Relaxed structures from a DFT study of SiBr2Cl adsorbed on Si-terminated TaSi2(10-12)

They can include metastable forms and reference structures, such as a clean host or a free molecule. Learned potentials proposed many of the starting structures, and made any amorphous part.

A slab (Br2ClSi61Ta27), relaxed in rev-vdW-DF2 with the first 45 atoms held:
91
Lattice="14.3049 0 0 -4.6427 10.6756 0 0 0 25" pbc="T T F"
Si 10.787 1.638 6
Si 6.519 2.264 6.038
Si -0.298 5.197 6
Si 9.74 5.822 6.038
Si 2.923 8.755 6
Si -1.344 9.381 6.038
Si 13.721 0.529 6.488
Si 2.636 4.087 6.488
Si 5.857 7.646 6.488
Ta 8.317 0.564 6.88
Si 4.068 1.101 6.86
Ta 11.538 4.123 6.88
Si 7.289 4.66 6.86
Ta 0.454 7.681 6.88
Si 10.509 8.218 6.86
Ta 0.257 3.004 7.31
Ta 3.478 6.563 7.31
Ta 6.698 10.121 7.31
Ta 1.67 0.107 7.74
Ta 4.891 3.665 7.74
Ta 8.112 7.224 7.74
Si 9.069 3.049 7.759
Si -2.015 6.607 7.759
Si 1.205 10.166 7.759
Si 12.182 1.921 8.132
Si 1.098 5.48 8.132
Si 4.319 9.038 8.132
Si 6.761 2.045 8.581
Si 2.493 2.671 8.62
Si 9.981 5.604 8.581
Si 5.714 6.229 8.62
Si -1.103 9.162 8.581
Si 8.935 9.788 8.62
Si 9.695 0.936 9.069
Si -1.389 4.494 9.069
Si 1.831 8.053 9.069
Si 0.042 1.508 9.442
Si 3.263 5.067 9.442
Si 6.483 8.625 9.442
Ta 4.291 0.971 9.461
Ta 7.512 4.53 9.461
Ta 10.733 8.088 9.461
Ta 10.536 3.411 9.891
Ta -0.548 6.97 9.891
Ta 2.672 10.528 9.891
Ta 11.953 0.509 10.306
Si 5.039 3.435 10.313
Ta 0.866 4.071 10.301
Si 8.294 7.011 10.336
Ta 4.077 7.636 10.294
Si -2.819 10.559 10.311
Si 8.178 2.328 10.7
Si 11.391 5.901 10.722
Si 0.307 9.444 10.691
Si 12.783 3.077 11.163
Si 5.896 5.997 11.181
Si 1.694 6.639 11.167
Si 4.908 10.196 11.175
Si 2.706 2.459 11.261
Si 9.148 9.556 11.265
Si 5.644 1.359 11.719
Si 8.87 4.943 11.735
Si -2.227 8.482 11.706
Ta 0.292 1.4 12.025
Ta 3.503 4.965 12.022
Ta 6.705 8.514 12.02
Si 10.413 1.894 12.193
Si -0.666 5.465 12.195
Si 2.536 9.036 12.202
Ta 3.323 0.231 12.391
Ta 6.538 3.794 12.391
Ta 9.752 7.357 12.507
Ta 7.908 0.894 12.836
Ta 0.051 8.032 12.829
Si 1.134 3.824 12.943
Ta 11.156 4.449 12.871
Si 4.346 7.365 12.932
Si 12.202 0.215 12.958
Si 7.207 6.237 13.205
Si -3.699 9.814 13.248
Si 4.151 2.662 13.251
Si 12.755 2.574 13.545
Si 8.841 3.251 13.537
Si 1.693 6.216 13.571
Si -2.148 6.875 13.587
Si 4.868 9.73 13.583
Si 1 10.426 13.62
Si 10.755 4.906 15.378
Br 9.222 6.812 15.366
Cl 9.769 3.607 16.707
Br -1.9 5.727 16.731

A slab (Br2ClSi61Ta27), relaxed in rev-vdW-DF2 with the first 45 atoms held:
91
Lattice="14.3049 0 0 -4.6427 10.6756 0 0 0 25" pbc="T T F"
Si 10.787 1.638 6
Si 6.519 2.264 6.038
Si -0.298 5.197 6
Si 9.74 5.822 6.038
Si 2.923 8.755 6
Si -1.344 9.381 6.038
Si 13.721 0.529 6.488
Si 2.636 4.087 6.488
Si 5.857 7.646 6.488
Ta 8.317 0.564 6.88
Si 4.068 1.101 6.86
Ta 11.538 4.123 6.88
Si 7.289 4.66 6.86
Ta 0.454 7.681 6.88
Si 10.509 8.218 6.86
Ta 0.257 3.004 7.31
Ta 3.478 6.563 7.31
Ta 6.698 10.121 7.31
Ta 1.67 0.107 7.74
Ta 4.891 3.665 7.74
Ta 8.112 7.224 7.74
Si 9.069 3.049 7.759
Si -2.015 6.607 7.759
Si 1.205 10.166 7.759
Si 12.182 1.921 8.132
Si 1.098 5.48 8.132
Si 4.319 9.038 8.132
Si 6.761 2.045 8.581
Si 2.493 2.671 8.62
Si 9.981 5.604 8.581
Si 5.714 6.229 8.62
Si -1.103 9.162 8.581
Si 8.935 9.788 8.62
Si 9.695 0.936 9.069
Si -1.389 4.494 9.069
Si 1.831 8.053 9.069
Si 0.042 1.508 9.442
Si 3.263 5.067 9.442
Si 6.483 8.625 9.442
Ta 4.291 0.971 9.461
Ta 7.512 4.53 9.461
Ta 10.733 8.088 9.461
Ta 10.536 3.411 9.891
Ta -0.548 6.97 9.891
Ta 2.672 10.528 9.891
Ta 11.94 0.519 10.294
Si 5.044 3.441 10.311
Ta 0.869 4.067 10.306
Si 8.261 6.994 10.313
Ta 4.087 7.63 10.301
Si -2.791 10.568 10.336
Si 8.171 2.327 10.692
Si 11.399 5.888 10.701
Si 0.307 9.458 10.72
Si 12.771 3.079 11.176
Si 1.7 6.634 11.161
Si 9.119 9.556 11.184
Si 4.916 10.197 11.166
Si 2.706 2.439 11.263
Si 5.926 6.018 11.261
Si 5.637 1.364 11.709
Si 8.865 4.917 11.717
Si -2.214 8.501 11.734
Ta 0.264 1.398 12.019
Ta 3.513 4.959 12.025
Ta 6.725 8.524 12.023
Si 10.399 1.917 12.203
Si -0.671 5.453 12.195
Si 2.556 9.024 12.193
Ta 6.543 3.789 12.391
Ta 9.76 7.353 12.393
Ta 3.309 0.239 12.502
Ta 7.914 0.912 12.831
Ta 11.127 4.451 12.834
Si 12.212 0.245 12.932
Si 4.355 7.38 12.941
Ta 0.073 8.009 12.867
Si 1.119 3.775 12.959
Si 4.16 2.696 13.245
Si 7.374 6.219 13.25
Si -3.876 9.796 13.207
Si 1.674 6.135 13.543
Si -2.243 6.807 13.545
Si 12.729 2.61 13.584
Si 8.863 3.31 13.619
Si 4.91 9.77 13.569
Si 1.071 10.429 13.584
Si -0.341 8.441 15.374
Br -1.844 10.364 15.381
Br -1.49 6.98 16.715
Cl 1.145 9.109 16.7

A slab (Br2ClSi61Ta27), relaxed in rev-vdW-DF2 with the first 45 atoms held:
91
Lattice="14.3049 0 0 -4.6427 10.6756 0 0 0 25" pbc="T T F"
Si 10.787 1.638 6
Si 6.519 2.264 6.038
Si -0.298 5.197 6
Si 9.74 5.822 6.038
Si 2.923 8.755 6
Si -1.344 9.381 6.038
Si 13.721 0.529 6.488
Si 2.636 4.087 6.488
Si 5.857 7.646 6.488
Ta 8.317 0.564 6.88
Si 4.068 1.101 6.86
Ta 11.538 4.123 6.88
Si 7.289 4.66 6.86
Ta 0.454 7.681 6.88
Si 10.509 8.218 6.86
Ta 0.257 3.004 7.31
Ta 3.478 6.563 7.31
Ta 6.698 10.121 7.31
Ta 1.67 0.107 7.74
Ta 4.891 3.665 7.74
Ta 8.112 7.224 7.74
Si 9.069 3.049 7.759
Si -2.015 6.607 7.759
Si 1.205 10.166 7.759
Si 12.182 1.921 8.132
Si 1.098 5.48 8.132
Si 4.319 9.038 8.132
Si 6.761 2.045 8.581
Si 2.493 2.671 8.62
Si 9.981 5.604 8.581
Si 5.714 6.229 8.62
Si -1.103 9.162 8.581
Si 8.935 9.788 8.62
Si 9.695 0.936 9.069
Si -1.389 4.494 9.069
Si 1.831 8.053 9.069
Si 0.042 1.508 9.442
Si 3.263 5.067 9.442
Si 6.483 8.625 9.442
Ta 4.291 0.971 9.461
Ta 7.512 4.53 9.461
Ta 10.733 8.088 9.461
Ta 10.536 3.411 9.891
Ta -0.548 6.97 9.891
Ta 2.672 10.528 9.891
Ta 11.944 0.523 10.298
Si 5.045 3.448 10.313
Ta 0.864 4.078 10.305
Si 8.262 6.998 10.308
Ta 4.082 7.634 10.307
Si -2.806 10.559 10.334
Si 8.177 2.331 10.69
Si 11.397 5.884 10.694
Si 0.315 9.431 10.742
Si 2.697 2.437 11.231
Si 12.772 3.086 11.17
Si 1.683 6.656 11.193
Si 9.113 9.572 11.216
Si 4.916 10.201 11.167
Si 5.924 6.021 11.264
Si 5.663 1.368 11.687
Si 8.863 4.918 11.716
Si -2.181 8.462 11.706
Ta 0.271 1.417 12.011
Ta 3.501 4.971 12.023
Ta 6.732 8.528 12.024
Si 10.408 1.919 12.204
Si -0.665 5.466 12.204
Si 2.558 9.025 12.219
Ta 6.546 3.793 12.394
Ta 9.762 7.354 12.375
Ta 3.341 0.24 12.479
Ta 7.933 0.928 12.835
Ta 11.125 4.456 12.831
Si 12.216 0.259 12.94
Ta 0.048 8.029 12.944
Si 1.139 3.781 12.956
Si 4.364 7.383 12.951
Si 4.138 2.711 13.202
Si 7.38 6.228 13.25
Si -3.733 9.824 13.206
Si -2.269 6.795 13.547
Si 12.757 2.637 13.576
Si 8.869 3.313 13.62
Si 1.677 6.149 13.581
Si 4.918 9.774 13.571
Si 1.089 10.489 13.568
Si -1.406 10.53 15.036
Cl -0.372 8.613 15.6
Br -3.524 10.021 16.019
Br 4.048 1.216 16.66

A slab (Br2ClSi61Ta27), relaxed in rev-vdW-DF2 with the first 45 atoms held:
91
Lattice="14.3049 0 0 -4.6427 10.6756 0 0 0 25" pbc="T T F"
Si 10.787 1.638 6
Si 6.519 2.264 6.038
Si -0.298 5.197 6
Si 9.74 5.822 6.038
Si 2.923 8.755 6
Si -1.344 9.381 6.038
Si 13.721 0.529 6.488
Si 2.636 4.087 6.488
Si 5.857 7.646 6.488
Ta 8.317 0.564 6.88
Si 4.068 1.101 6.86
Ta 11.538 4.123 6.88
Si 7.289 4.66 6.86
Ta 0.454 7.681 6.88
Si 10.509 8.218 6.86
Ta 0.257 3.004 7.31
Ta 3.478 6.563 7.31
Ta 6.698 10.121 7.31
Ta 1.67 0.107 7.74
Ta 4.891 3.665 7.74
Ta 8.112 7.224 7.74
Si 9.069 3.049 7.759
Si -2.015 6.607 7.759
Si 1.205 10.166 7.759
Si 12.182 1.921 8.132
Si 1.098 5.48 8.132
Si 4.319 9.038 8.132
Si 6.761 2.045 8.581
Si 2.493 2.671 8.62
Si 9.981 5.604 8.581
Si 5.714 6.229 8.62
Si -1.103 9.162 8.581
Si 8.935 9.788 8.62
Si 9.695 0.936 9.069
Si -1.389 4.494 9.069
Si 1.831 8.053 9.069
Si 0.042 1.508 9.442
Si 3.263 5.067 9.442
Si 6.483 8.625 9.442
Ta 4.291 0.971 9.461
Ta 7.512 4.53 9.461
Ta 10.733 8.088 9.461
Ta 10.536 3.411 9.891
Ta -0.548 6.97 9.891
Ta 2.672 10.528 9.891
Ta 11.953 0.519 10.296
Si 5.052 3.453 10.312
Ta 0.872 4.067 10.293
Si 8.269 7.001 10.322
Ta 4.086 7.628 10.296
Si -2.805 10.573 10.334
Si 8.174 2.32 10.692
Si 11.399 5.882 10.69
Si 0.327 9.441 10.693
Si 12.758 3.096 11.165
Si 5.928 6.017 11.245
Si 1.687 6.647 11.168
Si 4.91 10.208 11.172
Si 2.722 2.446 11.309
Si 9.111 9.555 11.274
Si 8.871 4.93 11.714
Si 5.617 1.375 11.776
Si -2.221 8.439 11.753
Ta 0.253 1.451 11.993
Ta 3.5 4.991 12.01
Ta 6.713 8.53 12.021
Si 10.392 1.928 12.208
Si -0.67 5.465 12.159
Si 2.57 9.023 12.175
Ta 3.358 0.181 12.449
Ta 6.562 3.793 12.384
Ta 9.766 7.327 12.421
Ta 7.906 0.919 12.841
Ta 11.134 4.476 12.836
Ta 0.062 8.019 12.835
Si 12.166 0.292 12.935
Si 1.108 3.833 12.939
Si 4.358 7.381 12.944
Si -3.635 9.955 13.149
Si 4.181 2.848 13.326
Si 7.333 6.229 13.254
Si 12.783 2.665 13.58
Si 8.875 3.321 13.615
Si 1.68 6.187 13.582
Si -2.127 6.768 13.622
Si 4.883 9.755 13.577
Si 1.064 10.35 13.617
Si 3.29 1.2 14.831
Br 9.813 8.685 14.935
Cl 1.618 1.869 15.915
Br 4.786 0.838 16.508

A slab (Br2ClSi61Ta27), relaxed in rev-vdW-DF2 with the first 45 atoms held:
91
Lattice="14.3049 0 0 -4.6427 10.6756 0 0 0 25" pbc="T T F"
Si 10.787 1.638 6
Si 6.519 2.264 6.038
Si -0.298 5.197 6
Si 9.74 5.822 6.038
Si 2.923 8.755 6
Si -1.344 9.381 6.038
Si 13.721 0.529 6.488
Si 2.636 4.087 6.488
Si 5.857 7.646 6.488
Ta 8.317 0.564 6.88
Si 4.068 1.101 6.86
Ta 11.538 4.123 6.88
Si 7.289 4.66 6.86
Ta 0.454 7.681 6.88
Si 10.509 8.218 6.86
Ta 0.257 3.004 7.31
Ta 3.478 6.563 7.31
Ta 6.698 10.121 7.31
Ta 1.67 0.107 7.74
Ta 4.891 3.665 7.74
Ta 8.112 7.224 7.74
Si 9.069 3.049 7.759
Si -2.015 6.607 7.759
Si 1.205 10.166 7.759
Si 12.182 1.921 8.132
Si 1.098 5.48 8.132
Si 4.319 9.038 8.132
Si 6.761 2.045 8.581
Si 2.493 2.671 8.62
Si 9.981 5.604 8.581
Si 5.714 6.229 8.62
Si -1.103 9.162 8.581
Si 8.935 9.788 8.62
Si 9.695 0.936 9.069
Si -1.389 4.494 9.069
Si 1.831 8.053 9.069
Si 0.042 1.508 9.442
Si 3.263 5.067 9.442
Si 6.483 8.625 9.442
Ta 4.291 0.971 9.461
Ta 7.512 4.53 9.461
Ta 10.733 8.088 9.461
Ta 10.536 3.411 9.891
Ta -0.548 6.97 9.891
Ta 2.672 10.528 9.891
Ta 11.951 0.515 10.301
Si 5.044 3.442 10.315
Ta 0.868 4.077 10.3
Si 8.267 7.002 10.311
Ta 4.084 7.631 10.301
Si -2.812 10.563 10.313
Si 8.177 2.325 10.698
Si 11.401 5.901 10.697
Si 0.314 9.442 10.696
Si 12.789 3.088 11.135
Si 1.692 6.644 11.179
Si 4.912 10.194 11.176
Si 2.704 2.463 11.263
Si 5.923 6.018 11.252
Si 9.141 9.578 11.26
Si 5.649 1.362 11.719
Si 8.88 4.927 11.713
Si -2.209 8.486 11.701
Ta 0.289 1.405 12.031
Ta 3.508 4.97 12.027
Ta 6.729 8.521 12.024
Si 10.408 1.907 12.205
Si -0.678 5.486 12.217
Si 2.539 9.04 12.212
Ta 3.329 0.234 12.388
Ta 6.55 3.794 12.388
Ta 9.771 7.356 12.381
Ta 7.914 0.903 12.84
Ta 0.046 8.037 12.842
Si 12.191 0.23 12.945
Si 1.127 3.833 12.941
Ta 11.157 4.47 12.867
Si 4.354 7.374 12.944
Si 4.15 2.665 13.247
Si 7.364 6.223 13.237
Si -3.702 9.778 13.241
Si 12.764 2.591 13.504
Si 8.855 3.282 13.569
Si 1.677 6.209 13.586
Si -2.213 6.888 13.621
Si 4.891 9.747 13.584
Si 1.002 10.432 13.624
Si 11.217 4.349 15.481
Br 11.034 2.217 16.351
Br -1.131 5.06 16.447
Cl 9.76 5.424 16.542
